Relaxed structures from a DFT study of interstitial H at the coincidence interface of Pnma NiSi(010) with Ta-terminated WC-type TaN(0001)

They can include metastable forms and reference structures, such as a clean host or a free molecule. Learned potentials proposed many of the starting structures, and made any amorphous part.

A slab (HN57Ni72Si72Ta76), relaxed in r2SCAN with the first 58 atoms held:
278
Lattice="5.1101 5.5699 0 -15.3303 11.1397 0 0 0 34.4" pbc="T T F"
N -0.074 0.085 13.691
N -1.903 2.437 13.698
N 1.021 2.714 13.693
N -3.801 4.75 13.738
N -0.84 5.051 13.725
N 2.139 5.364 13.677
N 0.242 7.666 13.691
N -10.554 9.184 13.733
N -7.588 9.476 13.725
N -4.634 9.766 13.745
N -12.416 11.509 13.699
N -9.488 11.824 13.68
N -6.497 12.125 13.7
N -11.359 14.149 13.678
N -8.415 14.457 13.674
N -8.675 6.841 13.757
N -5.695 7.109 13.754
N -2.747 7.384 13.77
N -1.7 10.045 13.775
Ta 0.819 4.392 15.137
Ta 1.862 7.042 15.098
Ta -7.904 11.197 15.1
Ta -12.706 13.131 15.128
Ta -9.766 13.466 15.105
Ta -6.839 13.784 15.136
Ta -0.34 1.745 15.156
Ta -2.147 4.115 15.248
Ta 3.726 4.629 15.182
Ta -7.13 6.185 15.24
Ta -4.139 6.348 15.224
Ta -1.116 6.737 15.195
Ta -8.928 8.512 15.241
Ta -5.986 8.781 15.188
Ta -3.072 9.076 15.245
Ta -0.087 9.301 15.15
Ta -13.846 10.562 15.159
Ta -10.824 10.837 15.226
Ta -4.951 11.445 15.183
Si 2.403 5.701 17.246
Ni -6.505 12.171 17.19
Ni 1.123 1.718 17.268
Si -0.159 3.743 17.339
Ni 0.737 7.537 17.307
Si -10.601 8.76 17.346
Si -7.922 10.109 17.319
Si -12.514 11.301 17.301
Si -9.82 14.911 17.269
Ni -1.857 2.303 17.388
Si -2.525 5.937 17.367
Si -5.017 9.732 17.426
Si -2.6 10.581 17.409
Ni -8.991 12.522 17.361
Ni -11.563 13.456 17.361
Si -5.064 4.278 17.529
Ni -9.11 6.964 17.486
Ni -4.237 7.472 17.526
Ni -6.747 7.99 17.485
Ni -1.676 8.162 17.463
Ta -0.317 1.745 6.504
Ta -5.16 3.797 6.535
Ta -2.203 4.093 6.522
Ta 0.757 4.385 6.508
Ta 3.72 4.674 6.5
Ta -7.036 6.135 6.544
Ta -4.082 6.434 6.542
Ta -1.127 6.73 6.529
Ta 1.832 7.024 6.513
Ta -8.913 8.476 6.529
Ta -5.958 8.771 6.54
Ta -3.004 9.069 6.544
Ta -13.758 10.533 6.501
Ta -10.796 10.822 6.509
Ta -7.837 11.113 6.519
Ta -4.88 11.408 6.535
Ta -12.685 13.173 6.5
Ta -9.722 13.462 6.502
Ta -6.761 13.753 6.514
N -0.048 0.083 7.969
N -1.935 2.432 7.981
N 1.026 2.723 7.971
N -3.819 4.775 8.005
N -0.861 5.069 7.99
N 2.1 5.362 7.974
N -8.652 6.82 8.007
N -5.698 7.114 8.014
N -2.743 7.412 8.011
N 0.214 7.707 7.996
N -10.532 9.165 7.986
N -7.575 9.456 7.999
N -4.619 9.752 8.011
N -1.666 10.049 8.014
N -12.418 11.513 7.971
N -9.458 11.803 7.977
N -6.498 12.096 7.99
N -11.344 14.153 7.967
N -8.382 14.444 7.972
Ta -0.329 1.746 9.38
Ta -5.173 3.797 9.415
Ta -2.214 4.091 9.402
Ta 0.746 4.385 9.385
Ta 3.705 4.677 9.376
Ta -7.054 6.139 9.427
Ta -4.097 6.434 9.424
Ta -1.139 6.729 9.409
Ta 1.821 7.023 9.388
Ta -8.934 8.484 9.41
Ta -5.976 8.777 9.421
Ta -3.021 9.071 9.427
Ta -13.776 10.539 9.378
Ta -10.817 10.83 9.388
Ta -7.858 11.123 9.395
Ta -4.899 11.416 9.414
Ta -12.701 13.177 9.376
Ta -9.742 13.469 9.377
Ta -6.782 13.762 9.39
N -0.055 0.083 10.825
N -1.933 2.433 10.835
N 1.022 2.723 10.825
N 2.099 5.359 10.825
N -10.544 9.173 10.845
N -12.426 11.514 10.828
N -9.472 11.806 10.831
N -6.507 12.104 10.843
N -11.352 14.155 10.82
N -8.392 14.45 10.824
N -3.821 4.771 10.867
N -0.863 5.066 10.851
N -8.66 6.827 10.871
N -5.705 7.114 10.878
N -2.748 7.409 10.877
N 0.211 7.704 10.851
N -7.586 9.46 10.856
N -4.627 9.754 10.873
N -1.673 10.047 10.881
Ta -0.326 1.747 12.269
Ta -5.168 3.787 12.303
Ta -2.205 4.087 12.304
Ta 0.755 4.381 12.273
Ta 3.706 4.676 12.267
Ta -7.055 6.138 12.331
Ta -4.094 6.426 12.326
Ta -1.135 6.72 12.303
Ta 1.833 7.02 12.264
Ta -8.935 8.492 12.311
Ta -5.978 8.777 12.313
Ta -3.019 9.066 12.332
Ta -13.778 10.54 12.27
Ta -10.822 10.831 12.289
Ta -7.861 11.127 12.272
Ta -4.901 11.421 12.305
Ta -12.703 13.177 12.261
Ta -9.748 13.473 12.254
Ta -6.784 13.772 12.279
Si -0.545 1.053 18.804
Ni 3.731 4.473 18.805
Si -7.907 13.853 18.849
Si 2.021 2.975 18.875
Ni -14.125 10.657 18.907
Si -3.302 3.029 19.012
Ni -1.589 4.533 19.008
Ni 0.964 5.11 18.954
Si -0.67 6.733 18.993
Ni -11.55 10.015 19.03
Si -10.636 12.145 18.972
Ni -4.058 5.28 19.215
Si -5.768 6.775 19.164
Si -8.233 8.351 19.19
Si -3.162 8.529 19.224
Ni -6.533 9.999 19.184
Si -5.616 12.187 19.24
Ni -1.456 10.082 19.287
Ni -9 10.609 19.257
Ni -3.973 10.688 19.327
Ni 1.032 1.653 20.542
Ni -1.581 2.325 20.517
Si 2.675 5.702 20.505
Ni -11.694 13.507 20.531
Si -9.997 15.002 20.547
Si 0.103 3.826 20.598
Si -12.577 11.316 20.606
Ni 0.977 7.247 20.678
Ni -9.121 12.821 20.664
Si -2.413 5.778 20.78
Ni -1.549 7.942 20.825
Si -10.054 9.381 20.782
Si -7.454 11.27 20.845
Ni -6.622 13.471 20.814
Si -4.971 3.886 20.85
Si -7.486 5.745 20.944
Ni -9.186 7.219 20.935
Ni -4.114 7.265 20.903
Si -4.988 9.443 20.925
Ni -6.648 7.919 20.95
Si -0.591 1.063 22.182
Si 1.991 2.927 22.189
Ni 3.67 4.451 22.181
Si -3.121 2.923 22.323
Ni -1.439 4.439 22.332
Ni 1.105 5.11 22.254
Ni -11.671 10.056 22.342
Ni -14.212 10.725 22.256
Si -10.781 12.261 22.268
Si -8.257 14.125 22.341
Si -0.567 6.633 22.41
Ni -9.116 10.727 22.405
Ni -3.991 5.128 22.501
Si -3.116 8.516 22.55
Si -5.697 12.202 22.526
Si -5.68 6.644 22.603
Si -8.233 8.531 22.57
Ni -6.549 10.03 22.599
Ni -1.432 10.024 22.584
Ni -3.997 10.692 22.604
Ni 1.028 1.674 23.878
Ni -1.505 2.304 23.884
Si 0.183 3.816 23.936
Si 2.698 5.628 23.913
Ni -11.788 13.533 23.883
Si -10.099 15.057 23.93
Ni 1.069 7.189 24.001
Si -12.57 11.349 23.975
Ni -9.223 12.9 24.017
Si -2.351 5.704 24.093
Si -10.151 9.482 24.059
Ni -6.687 13.546 24.085
Si -4.891 3.84 24.198
Ni -9.226 7.245 24.182
Ni -4.034 7.22 24.212
Ni -1.462 7.893 24.158
Si -7.571 11.37 24.151
Si -7.512 5.702 24.307
Ni -6.642 7.895 24.289
Si -4.966 9.422 24.29
Si -0.643 0.983 25.469
Ni -14.183 10.778 25.5
Si -2.929 2.83 25.61
Ni -1.319 4.431 25.62
Ni 3.609 4.375 25.575
Ni 1.154 4.979 25.609
Ni -9.206 10.773 25.636
Si -10.787 12.439 25.623
Si -8.272 14.232 25.688
Si 1.953 2.731 25.773
Si -0.407 6.571 25.776
Si -3.034 8.561 25.799
Si -8.384 8.666 25.764
Ni -6.652 10.103 25.813
Ni -11.699 10.228 25.807
Si -5.79 12.291 25.809
Ni -3.882 5.03 25.899
Si -5.601 6.55 25.911
Ni -4.067 10.754 25.914
Ni -1.303 9.99 25.951
Ni 1.424 7.013 27.222
Ni -6.767 7.965 27.159
Ni 0.712 1.349 27.276
Ni -3.972 7.241 27.3
Ni -9.328 7.421 27.331
Ni -1.382 7.795 27.337
Si 0.061 3.603 27.392
Si -2.236 5.767 27.446
Si -12.531 11.707 27.4
Ni -6.843 13.578 27.373
Ni -11.536 13.832 27.391
Si -10.343 15.87 27.436
Si -4.706 3.516 27.486
Si -7.579 5.978 27.524
Si -10.169 9.485 27.508
Si -7.994 11.449 27.512
Si 2.339 4.774 27.612
Si -5.078 9.26 27.564
Ni -2.396 3.574 27.716
Ni -10.254 11.704 27.745
Si -1.499 1.456 27.823
Ni -2.947 9.494 27.896
Ni -5.85 11.276 27.868
Si -9.174 13.709 27.904
H -7.935 14.175 28.769

A slab (HN57Ni72Si72Ta76), relaxed in r2SCAN with the first 58 atoms held:
278
Lattice="5.1101 5.5699 0 -15.3303 11.1397 0 0 0 34.4" pbc="T T F"
N -0.074 0.085 13.691
N -1.903 2.437 13.698
N 1.021 2.714 13.693
N -3.801 4.75 13.738
N -0.84 5.051 13.725
N 2.139 5.364 13.677
N 0.242 7.666 13.691
N -10.554 9.184 13.733
N -7.588 9.476 13.725
N -4.634 9.766 13.745
N -12.416 11.509 13.699
N -9.488 11.824 13.68
N -6.497 12.125 13.7
N -11.359 14.149 13.678
N -8.415 14.457 13.674
N -8.675 6.841 13.757
N -5.695 7.109 13.754
N -2.747 7.384 13.77
N -1.7 10.045 13.775
Ta 0.819 4.392 15.137
Ta 1.862 7.042 15.098
Ta -7.904 11.197 15.1
Ta -12.706 13.131 15.128
Ta -9.766 13.466 15.105
Ta -6.839 13.784 15.136
Ta -0.34 1.745 15.156
Ta -2.147 4.115 15.248
Ta 3.726 4.629 15.182
Ta -7.13 6.185 15.24
Ta -4.139 6.348 15.224
Ta -1.116 6.737 15.195
Ta -8.928 8.512 15.241
Ta -5.986 8.781 15.188
Ta -3.072 9.076 15.245
Ta -0.087 9.301 15.15
Ta -13.846 10.562 15.159
Ta -10.824 10.837 15.226
Ta -4.951 11.445 15.183
Si 2.403 5.701 17.246
Ni -6.505 12.171 17.19
Ni 1.123 1.718 17.268
Si -0.159 3.743 17.339
Ni 0.737 7.537 17.307
Si -10.601 8.76 17.346
Si -7.922 10.109 17.319
Si -12.514 11.301 17.301
Si -9.82 14.911 17.269
Ni -1.857 2.303 17.388
Si -2.525 5.937 17.367
Si -5.017 9.732 17.426
Si -2.6 10.581 17.409
Ni -8.991 12.522 17.361
Ni -11.563 13.456 17.361
Si -5.064 4.278 17.529
Ni -9.11 6.964 17.486
Ni -4.237 7.472 17.526
Ni -6.747 7.99 17.485
Ni -1.676 8.162 17.463
Ta -0.317 1.745 6.504
Ta -5.16 3.797 6.535
Ta -2.203 4.093 6.522
Ta 0.757 4.385 6.508
Ta 3.72 4.674 6.5
Ta -7.036 6.136 6.544
Ta -4.082 6.434 6.542
Ta -1.127 6.73 6.529
Ta 1.832 7.024 6.513
Ta -8.913 8.476 6.529
Ta -5.958 8.771 6.54
Ta -3.004 9.069 6.544
Ta -13.758 10.533 6.501
Ta -10.797 10.822 6.509
Ta -7.837 11.113 6.519
Ta -4.88 11.408 6.535
Ta -12.685 13.173 6.5
Ta -9.722 13.462 6.502
Ta -6.761 13.753 6.514
N -0.049 0.083 7.969
N -1.935 2.432 7.981
N 1.026 2.723 7.971
N -3.819 4.775 8.005
N -0.861 5.069 7.99
N 2.1 5.362 7.974
N -8.652 6.82 8.007
N -5.698 7.114 8.014
N -2.743 7.412 8.011
N 0.214 7.707 7.996
N -10.532 9.165 7.986
N -7.575 9.456 7.999
N -4.619 9.752 8.011
N -1.666 10.049 8.014
N -12.418 11.513 7.971
N -9.458 11.803 7.977
N -6.498 12.096 7.99
N -11.344 14.153 7.967
N -8.382 14.444 7.972
Ta -0.329 1.746 9.38
Ta -5.173 3.797 9.415
Ta -2.214 4.091 9.402
Ta 0.746 4.385 9.385
Ta 3.705 4.677 9.376
Ta -7.054 6.139 9.427
Ta -4.097 6.434 9.424
Ta -1.139 6.729 9.409
Ta 1.821 7.023 9.388
Ta -8.934 8.484 9.41
Ta -5.976 8.777 9.42
Ta -3.021 9.071 9.427
Ta -13.776 10.539 9.378
Ta -10.817 10.83 9.387
Ta -7.858 11.123 9.395
Ta -4.899 11.416 9.414
Ta -12.701 13.177 9.376
Ta -9.742 13.469 9.376
Ta -6.782 13.762 9.39
N -0.055 0.083 10.825
N -1.933 2.433 10.835
N 1.021 2.723 10.825
N 2.099 5.359 10.825
N -10.544 9.173 10.845
N -12.426 11.514 10.828
N -9.472 11.806 10.831
N -6.507 12.104 10.843
N -11.352 14.155 10.82
N -8.393 14.45 10.824
N -3.821 4.771 10.867
N -0.863 5.066 10.851
N -8.66 6.827 10.871
N -5.705 7.114 10.878
N -2.748 7.409 10.877
N 0.211 7.704 10.851
N -7.586 9.46 10.856
N -4.627 9.754 10.873
N -1.673 10.048 10.881
Ta -0.326 1.747 12.269
Ta -5.168 3.787 12.303
Ta -2.205 4.087 12.304
Ta 0.754 4.381 12.273
Ta 3.706 4.676 12.267
Ta -7.055 6.138 12.331
Ta -4.093 6.426 12.326
Ta -1.135 6.72 12.303
Ta 1.833 7.02 12.264
Ta -8.935 8.492 12.311
Ta -5.978 8.777 12.313
Ta -3.019 9.066 12.332
Ta -13.778 10.54 12.27
Ta -10.822 10.831 12.289
Ta -7.862 11.127 12.272
Ta -4.901 11.421 12.305
Ta -12.703 13.176 12.261
Ta -9.748 13.473 12.254
Ta -6.785 13.772 12.279
Si -0.547 1.058 18.816
Ni 3.726 4.475 18.808
Si 2.021 2.969 18.882
Ni -14.13 10.657 18.914
Si -7.921 13.86 18.857
Si -3.295 3.02 19.016
Ni -1.587 4.529 19.01
Ni 0.968 5.105 18.958
Si -0.667 6.728 18.992
Ni -11.554 10.018 19.03
Si -10.639 12.152 18.978
Ni -4.056 5.273 19.216
Si -5.768 6.769 19.159
Si -8.237 8.354 19.186
Si -3.161 8.529 19.221
Ni -6.536 10.003 19.182
Si -5.617 12.19 19.238
Ni -1.456 10.079 19.287
Ni -9.003 10.614 19.256
Ni -3.975 10.688 19.323
Ni -1.577 2.324 20.538
Si 2.678 5.695 20.521
Ni -11.701 13.508 20.546
Ni 1.031 1.657 20.559
Si 0.104 3.831 20.611
Si -12.578 11.317 20.613
Si -10.012 15.008 20.556
Ni 0.98 7.239 20.682
Ni -9.125 12.826 20.676
Si -4.969 3.873 20.843
Si -2.408 5.766 20.785
Ni -1.55 7.935 20.822
Si -10.059 9.384 20.777
Si -7.456 11.277 20.84
Ni -6.624 13.476 20.812
Si -7.492 5.746 20.935
Ni -9.192 7.22 20.93
Ni -4.113 7.259 20.892
Ni -6.652 7.919 20.939
Si -4.99 9.437 20.915
Si -0.592 1.061 22.2
Si 1.99 2.928 22.216
Ni 3.666 4.453 22.214
Si -3.127 2.918 22.333
Ni 1.107 5.107 22.275
Ni -14.214 10.729 22.26
Si -10.783 12.264 22.278
Si -8.251 14.134 22.343
Ni -1.436 4.437 22.355
Si -0.562 6.629 22.409
Ni -11.668 10.061 22.356
Ni -9.117 10.723 22.393
Ni -4.001 5.122 22.487
Si -3.125 8.516 22.537
Si -5.703 12.206 22.524
Si -5.688 6.639 22.586
Si -8.234 8.534 22.56
Ni -6.55 10.029 22.584
Ni -1.438 10.019 22.569
Ni -4.004 10.692 22.59
Ni 1.034 1.675 23.907
Ni -1.507 2.304 23.887
Ni -11.774 13.534 23.919
Si -10.097 15.069 23.945
Si 0.206 3.829 23.987
Si 2.668 5.613 23.963
Ni 1.054 7.18 24.02
Si -12.58 11.345 23.986
Ni -9.217 12.891 23.989
Si -2.38 5.727 24.067
Ni -1.476 7.893 24.145
Si -10.135 9.482 24.066
Si -7.572 11.352 24.146
Ni -6.684 13.545 24.101
Si -4.91 3.842 24.189
Ni -9.223 7.244 24.171
Ni -4.055 7.224 24.195
Si -7.519 5.697 24.289
Ni -6.643 7.889 24.274
Si -4.973 9.424 24.277
Si -0.644 1.006 25.49
Ni -14.187 10.781 25.544
Si -2.959 2.832 25.594
Ni -1.376 4.429 25.56
Ni 3.61 4.391 25.625
Si -10.734 12.415 25.629
Ni -9.185 10.759 25.666
Si -8.297 14.225 25.675
Si 1.981 2.722 25.791
Ni 1.113 4.918 25.806
Si -0.439 6.56 25.78
Si -3.053 8.545 25.797
Si -8.368 8.65 25.76
Ni -6.64 10.087 25.819
Ni -11.701 10.206 25.792
Si -5.779 12.253 25.782
Ni -3.914 5.03 25.89
Si -5.617 6.545 25.897
Ni -1.331 9.985 25.937
Ni -4.058 10.736 25.908
Ni 1.393 7.031 27.215
Ni -6.764 7.951 27.164
Ni 0.71 1.397 27.285
Si -0.125 3.555 27.293
Ni -4.004 7.24 27.305
Ni -9.327 7.399 27.307
Ni -1.414 7.785 27.338
Ni -6.857 13.563 27.307
Ni -11.456 13.755 27.291
Si -2.275 5.763 27.434
Si -12.546 11.694 27.382
Si -4.761 3.526 27.483
Si -7.579 5.967 27.524
Si -10.182 9.447 27.488
Si -10.254 15.876 27.497
Si 2.497 4.924 27.628
Si -5.091 9.257 27.591
Si -7.983 11.483 27.556
Ni -2.463 3.58 27.694
Ni -10.257 11.653 27.765
Si -1.501 1.506 27.884
Ni -2.959 9.488 27.899
Ni -5.842 11.28 27.867
Si -9.17 13.692 27.93
H 2.307 4.123 28.876
